Relaxed structures from a DFT study of CO adsorbed on Co/Si-terminated CoSi2(110)

They can include metastable forms and reference structures, such as a clean host or a free molecule. Learned potentials proposed many of the starting structures, and made any amorphous part.

A slab (CCo30OSi60), relaxed in rev-vdW-DF2 with the first 54 atoms held:
92
Lattice="11.3475 0 0 -3.7825 10.6985 0 0 0 25" pbc="T T F"
Co 0 0 6
Si 6.935 0.446 6
Si 9.456 1.337 6
Co 5.043 1.783 6
Si 0.63 2.229 6
Si 3.152 3.12 6
Co -1.261 3.566 6
Si 5.674 4.012 6
Si 8.195 4.904 6
Co 3.783 5.349 6
Si -0.63 5.795 6
Si 1.891 6.687 6
Co -2.522 7.132 6
Si 4.413 7.578 6
Si 6.935 8.47 6
Co 2.522 8.915 6
Si -1.891 9.361 6
Si 0.63 10.253 6
Si 1.261 0.446 7.891
Co 8.195 0.892 7.891
Si 3.783 1.337 7.891
Si 6.304 2.229 7.891
Co 1.891 2.675 7.891
Si 8.826 3.12 7.891
Si 0 4.012 7.891
Co 6.935 4.458 7.891
Si 2.522 4.904 7.891
Si 5.043 5.795 7.891
Co 0.63 6.241 7.891
Si 7.565 6.687 7.891
Si -1.261 7.578 7.891
Co 5.674 8.024 7.891
Si 1.261 8.47 7.891
Si 3.782 9.361 7.891
Co -0.63 9.807 7.891
Si 6.304 10.253 7.891
Co 0 0 9.783
Si 6.935 0.446 9.783
Si 9.456 1.337 9.783
Co 5.043 1.783 9.783
Si 0.63 2.229 9.783
Si 3.152 3.12 9.783
Co -1.261 3.566 9.783
Si 5.674 4.012 9.783
Si 8.195 4.904 9.783
Co 3.783 5.349 9.783
Si -0.63 5.795 9.783
Si 1.891 6.687 9.783
Co -2.522 7.132 9.783
Si 4.413 7.578 9.783
Si 6.935 8.47 9.783
Co 2.522 8.915 9.783
Si -1.891 9.361 9.783
Si 0.63 10.253 9.783
Co 6.929 4.481 11.633
Co 0.606 6.247 11.611
Co 5.699 8.018 11.613
Co -0.625 9.783 11.631
Si 1.269 0.44 11.677
Co 8.18 0.881 11.672
Si 3.793 1.316 11.69
Si 6.293 2.251 11.69
Co 1.907 2.685 11.667
Si 8.818 3.126 11.677
Si -0.016 4.017 11.685
Si 2.517 4.938 11.699
Si 5.023 5.807 11.713
Si 7.603 6.702 11.747
Si -1.298 7.562 11.747
Si 1.28 8.457 11.713
Si 3.787 9.326 11.698
Si 6.321 10.247 11.684
Si 6.876 0.386 13.5
Si 9.502 1.346 13.493
Co 5.042 1.782 13.546
Si 0.592 2.222 13.496
Si 3.205 3.178 13.503
Co 10.066 3.579 13.547
Co -3.76 10.685 13.548
Si 5.678 4.038 13.573
Si 8.152 4.871 13.554
Co 3.758 5.424 13.578
Si -0.577 5.792 13.573
Si 1.769 6.627 13.595
Si 4.533 7.637 13.593
Si 6.882 8.472 13.572
Co 2.544 8.841 13.578
Si -1.843 9.395 13.556
Si 0.62 10.225 13.576
Co -2.521 7.132 13.739
C 8.824 7.131 15.509
O 8.822 7.129 16.664

A slab (CCo30OSi60), relaxed in rev-vdW-DF2 with the first 54 atoms held:
92
Lattice="11.3475 0 0 -3.7825 10.6985 0 0 0 25" pbc="T T F"
Co 0 0 6
Si 6.935 0.446 6
Si 9.456 1.337 6
Co 5.043 1.783 6
Si 0.63 2.229 6
Si 3.152 3.12 6
Co -1.261 3.566 6
Si 5.674 4.012 6
Si 8.195 4.904 6
Co 3.783 5.349 6
Si -0.63 5.795 6
Si 1.891 6.687 6
Co -2.522 7.132 6
Si 4.413 7.578 6
Si 6.935 8.47 6
Co 2.522 8.915 6
Si -1.891 9.361 6
Si 0.63 10.253 6
Si 1.261 0.446 7.891
Co 8.195 0.892 7.891
Si 3.783 1.337 7.891
Si 6.304 2.229 7.891
Co 1.891 2.675 7.891
Si 8.826 3.12 7.891
Si 0 4.012 7.891
Co 6.935 4.458 7.891
Si 2.522 4.904 7.891
Si 5.043 5.795 7.891
Co 0.63 6.241 7.891
Si 7.565 6.687 7.891
Si -1.261 7.578 7.891
Co 5.674 8.024 7.891
Si 1.261 8.47 7.891
Si 3.782 9.361 7.891
Co -0.63 9.807 7.891
Si 6.304 10.253 7.891
Co 0 0 9.783
Si 6.935 0.446 9.783
Si 9.456 1.337 9.783
Co 5.043 1.783 9.783
Si 0.63 2.229 9.783
Si 3.152 3.12 9.783
Co -1.261 3.566 9.783
Si 5.674 4.012 9.783
Si 8.195 4.904 9.783
Co 3.783 5.349 9.783
Si -0.63 5.795 9.783
Si 1.891 6.687 9.783
Co -2.522 7.132 9.783
Si 4.413 7.578 9.783
Si 6.935 8.47 9.783
Co 2.522 8.915 9.783
Si -1.891 9.361 9.783
Si 0.63 10.253 9.783
Co 8.193 0.885 11.635
Co 1.904 2.677 11.635
Co 0.618 6.238 11.635
Co 5.676 8.031 11.636
Co -0.631 9.807 11.636
Si 1.252 0.449 11.695
Si 3.79 1.34 11.69
Si 6.301 2.226 11.694
Si 8.832 3.113 11.697
Si -0.003 4.007 11.694
Co 6.935 4.458 11.685
Si 2.525 4.909 11.694
Si 5.037 5.803 11.697
Si 7.568 6.689 11.694
Si -1.269 7.576 11.689
Si 1.269 8.468 11.695
Si 3.767 9.353 11.697
Si 6.319 10.262 11.697
Si 6.948 0.439 13.531
Si 9.43 1.316 13.531
Si 0.69 2.239 13.544
Si 5.616 3.998 13.531
Si 8.254 4.918 13.531
Si 1.833 6.678 13.543
Co -2.514 7.172 13.55
Si 4.436 7.599 13.531
Si 6.923 8.478 13.53
Si -1.875 9.388 13.538
Si 0.612 10.227 13.538
Co -0.001 0.016 13.581
Co 5.037 1.744 13.55
Si 3.141 3.121 13.575
Co -1.224 3.526 13.56
Co 3.746 5.389 13.559
Si -0.619 5.794 13.574
Co 2.521 8.902 13.581
C 6.932 4.468 15.014
O 6.929 4.477 16.195
